Relaxed structures: Cs2HgSnTe4

Films of Cs2HgSnTe4 with (100) faces were cut to different thicknesses. Each has the bulk's composition, and bare surfaces. The in-plane lattice was held at the bulk's, and all atoms relaxed.

Cs2HgSnTe4 (I-42m), relaxed in HSE06:
{"group": "I-42m", "cell": {"a": 9.276, "c": 7.63}, "sites": [["Cs", "4c", 0, 0.5, 0], ["Hg", "2a", 0, 0, 0], ["Sn", "2b", 0, 0, 0.5], ["Te", "8i", 0.16, 0.16, 0.7372]]}

The (100) surface of Cs2HgSnTe4 (I-42m), 4.5 Å film, relaxed in HSE06:
8
Lattice="9.2739 0 0 0 7.6291 0 0 0 16" pbc="T T F"
Te 3.098 1.812 6.574
Te 6.176 5.817 6.574
Cs 0 0 8
Sn 4.637 0 8
Cs 0 3.815 8
Hg 4.637 3.815 8
Te 6.176 1.812 9.426
Te 3.098 5.817 9.426

The (100) surface of Cs2HgSnTe4 (I-42m), 4.5 Å film, relaxed in PBEsol:
8
Lattice="9.0055 0 0 0 7.4815 0 0 0 16" pbc="T T F"
Te 2.984 1.795 6.532
Te 6.021 5.687 6.532
Cs 0 0 8
Sn 4.503 0 8
Cs 0 3.741 8
Hg 4.503 3.741 8
Te 6.021 1.795 9.468
Te 2.984 5.687 9.468

The (100) surface of Cs2HgSnTe4 (I-42m), 4.5 Å film, relaxed in r2SCAN:
8
Lattice="9.2347 0 0 0 7.6221 0 0 0 16" pbc="T T F"
Te 3.082 1.81 6.55
Te 6.153 5.812 6.55
Cs 0 0 8
Sn 4.617 0 8
Cs 0 3.811 8
Hg 4.617 3.811 8
Te 6.153 1.81 9.45
Te 3.082 5.812 9.45

The (100) surface of Cs2HgSnTe4 (I-42m), 4.5 Å film, relaxed in r2SCAN+D3(BJ):
8
Lattice="9.1104 0 0 0 7.5563 0 0 0 16" pbc="T T F"
Te 3.041 1.796 6.518
Te 6.069 5.76 6.518
Cs 0 0 8
Sn 4.555 0 8
Cs 0 3.778 8
Hg 4.555 3.778 8
Te 6.069 1.796 9.482
Te 3.041 5.76 9.482

The (100) surface of Cs2HgSnTe4 (I-42m), 9.0 Å film, relaxed in HSE06:
16
Lattice="9.2739 0 0 0 7.6291 0 0 0 20.5051" pbc="T T F"
Te 3.12 1.788 6.408
Te 6.154 5.841 6.408
Hg 4.637 3.815 7.698
Sn 4.637 0 7.864
Cs 0 3.815 8.038
Cs 0 0 8.203
Te 6.119 1.821 9.343
Te 3.155 5.808 9.343
Te 1.482 1.994 11.162
Te 7.792 5.635 11.162
Cs 4.637 3.815 12.302
Cs 4.637 0 12.467
Sn 0 3.815 12.641
Hg 0 0 12.807
Te 7.757 2.027 14.097
Te 1.517 5.602 14.097

The (100) surface of Cs2HgSnTe4 (I-42m), 9.0 Å film, relaxed in PBEsol:
16
Lattice="9.0055 0 0 0 7.4815 0 0 0 20.5051" pbc="T T F"
Te 3.041 1.78 6.522
Te 5.965 5.702 6.522
Sn 4.503 0 8.037
Cs 0 3.741 7.991
Hg 4.503 3.741 7.954
Cs 0 0 8.118
Te 6.027 1.801 9.527
Te 2.978 5.68 9.527
Te 1.524 1.94 10.978
Te 7.481 5.542 10.978
Cs 4.503 3.741 12.387
Cs 4.503 0 12.514
Sn 0 3.741 12.468
Hg 0 0 12.551
Te 7.544 1.961 13.983
Te 1.462 5.521 13.983

The (100) surface of Cs2HgSnTe4 (I-42m), 9.0 Å film, relaxed in r2SCAN:
16
Lattice="9.2347 0 0 0 7.6221 0 0 0 20.5051" pbc="T T F"
Te 3.121 1.79 6.435
Te 6.114 5.832 6.435
Hg 4.617 3.811 7.79
Sn 4.617 0 7.926
Cs 0 3.811 7.983
Cs 0 0 8.148
Te 6.124 1.817 9.413
Te 3.111 5.805 9.413
Te 1.506 1.994 11.092
Te 7.728 5.628 11.092
Cs 4.617 3.811 12.357
Cs 4.617 0 12.522
Sn 0 3.811 12.579
Hg 0 0 12.715
Te 7.738 2.021 14.07
Te 1.496 5.601 14.07

The (100) surface of Cs2HgSnTe4 (I-42m), 9.0 Å film, relaxed in r2SCAN+D3(BJ):
16
Lattice="9.1104 0 0 0 7.5563 0 0 0 20.5051" pbc="T T F"
Te 3.09 1.781 6.459
Te 6.02 5.775 6.459
Cs 0 3.778 7.939
Hg 4.555 3.778 7.888
Sn 4.555 0 7.98
Cs 0 0 8.097
Te 6.068 1.801 9.478
Te 3.043 5.755 9.478
Te 1.513 1.977 11.027
Te 7.598 5.58 11.027
Cs 4.555 3.778 12.408
Sn 0 3.778 12.525
Hg 0 0 12.617
Cs 4.555 0 12.566
Te 7.645 1.997 14.046
Te 1.465 5.559 14.046

The (100) surface of Cs2HgSnTe4 (I-42m), 13.5 Å film, relaxed in HSE06:
24
Lattice="9.2739 0 0 0 7.6291 0 0 0 25.0101" pbc="T T F"
Te 3.141 1.789 6.395
Te 6.133 5.841 6.395
Hg 4.637 3.815 7.729
Sn 4.637 0 7.873
Cs 0 3.815 7.89
Cs 0 0 8.071
Te 6.133 1.825 9.34
Te 3.141 5.805 9.34
Te 1.488 2.009 11.026
Te 7.786 5.62 11.026
Hg 0 0 12.505
Cs 4.637 0 12.505
Sn 0 3.815 12.505
Cs 4.637 3.815 12.505
Te 7.786 2.009 13.985
Te 1.488 5.62 13.985
Te 3.141 1.825 15.67
Te 6.133 5.805 15.67
Cs 0 0 16.939
Sn 4.637 0 17.137
Cs 0 3.815 17.12
Hg 4.637 3.815 17.281
Te 6.133 1.789 18.615
Te 3.141 5.841 18.615

The (100) surface of Cs2HgSnTe4 (I-42m), 13.5 Å film, relaxed in PBEsol:
24
Lattice="9.0055 0 0 0 7.4815 0 0 0 25.0101" pbc="T T F"
Te 3.041 1.776 6.541
Te 5.965 5.706 6.541
Cs 0 3.741 7.969
Hg 4.503 3.741 7.967
Cs 0 0 8.12
Sn 4.503 0 8.062
Te 6.035 1.811 9.533
Te 2.97 5.67 9.533
Te 1.496 1.95 10.994
Te 7.509 5.531 10.994
Hg 0 0 12.505
Cs 4.503 0 12.505
Sn 0 3.741 12.505
Cs 4.503 3.741 12.505
Te 7.509 1.95 14.016
Te 1.496 5.531 14.016
Te 2.97 1.811 15.477
Te 6.035 5.67 15.477
Cs 0 0 16.89
Sn 4.503 0 16.948
Cs 0 3.741 17.041
Hg 4.503 3.741 17.043
Te 5.965 1.776 18.47
Te 3.041 5.706 18.47

The (100) surface of Cs2HgSnTe4 (I-42m), 13.5 Å film, relaxed in r2SCAN:
24
Lattice="9.2347 0 0 0 7.6221 0 0 0 25.0101" pbc="T T F"
Te 3.132 1.788 6.413
Te 6.103 5.834 6.413
Hg 4.617 3.811 7.789
Sn 4.617 0 7.918
Cs 0 3.811 7.875
Cs 0 0 8.06
Te 6.134 1.825 9.392
Te 3.101 5.797 9.392
Te 1.497 2.007 11.007
Te 7.738 5.615 11.007
Hg 0 0 12.505
Cs 4.617 0 12.505
Sn 0 3.811 12.505
Cs 4.617 3.811 12.505
Te 7.738 2.007 14.003
Te 1.497 5.615 14.003
Te 3.101 1.825 15.619
Te 6.134 5.797 15.619
Cs 0 0 16.95
Sn 4.617 0 17.092
Cs 0 3.811 17.135
Hg 4.617 3.811 17.221
Te 6.103 1.788 18.597
Te 3.132 5.834 18.597

The (100) surface of Cs2HgSnTe4 (I-42m), 13.5 Å film, relaxed in r2SCAN+D3(BJ):
24
Lattice="9.1104 0 0 0 7.5563 0 0 0 25.0101" pbc="T T F"
Te 3.093 1.779 6.451
Te 6.017 5.778 6.451
Cs 0 3.778 7.883
Hg 4.555 3.778 7.881
Sn 4.555 0 7.978
Cs 0 0 8.057
Te 6.078 1.811 9.459
Te 3.032 5.745 9.459
Te 1.492 1.987 10.996
Te 7.618 5.57 10.996
Hg 0 0 12.505
Cs 4.555 0 12.505
Sn 0 3.778 12.505
Cs 4.555 3.778 12.505
Te 7.618 1.987 14.015
Te 1.492 5.57 14.015
Te 3.032 1.811 15.551
Te 6.078 5.745 15.551
Cs 0 0 16.954
Sn 4.555 0 17.032
Cs 0 3.778 17.127
Hg 4.555 3.778 17.129
Te 6.017 1.779 18.559
Te 3.093 5.778 18.559
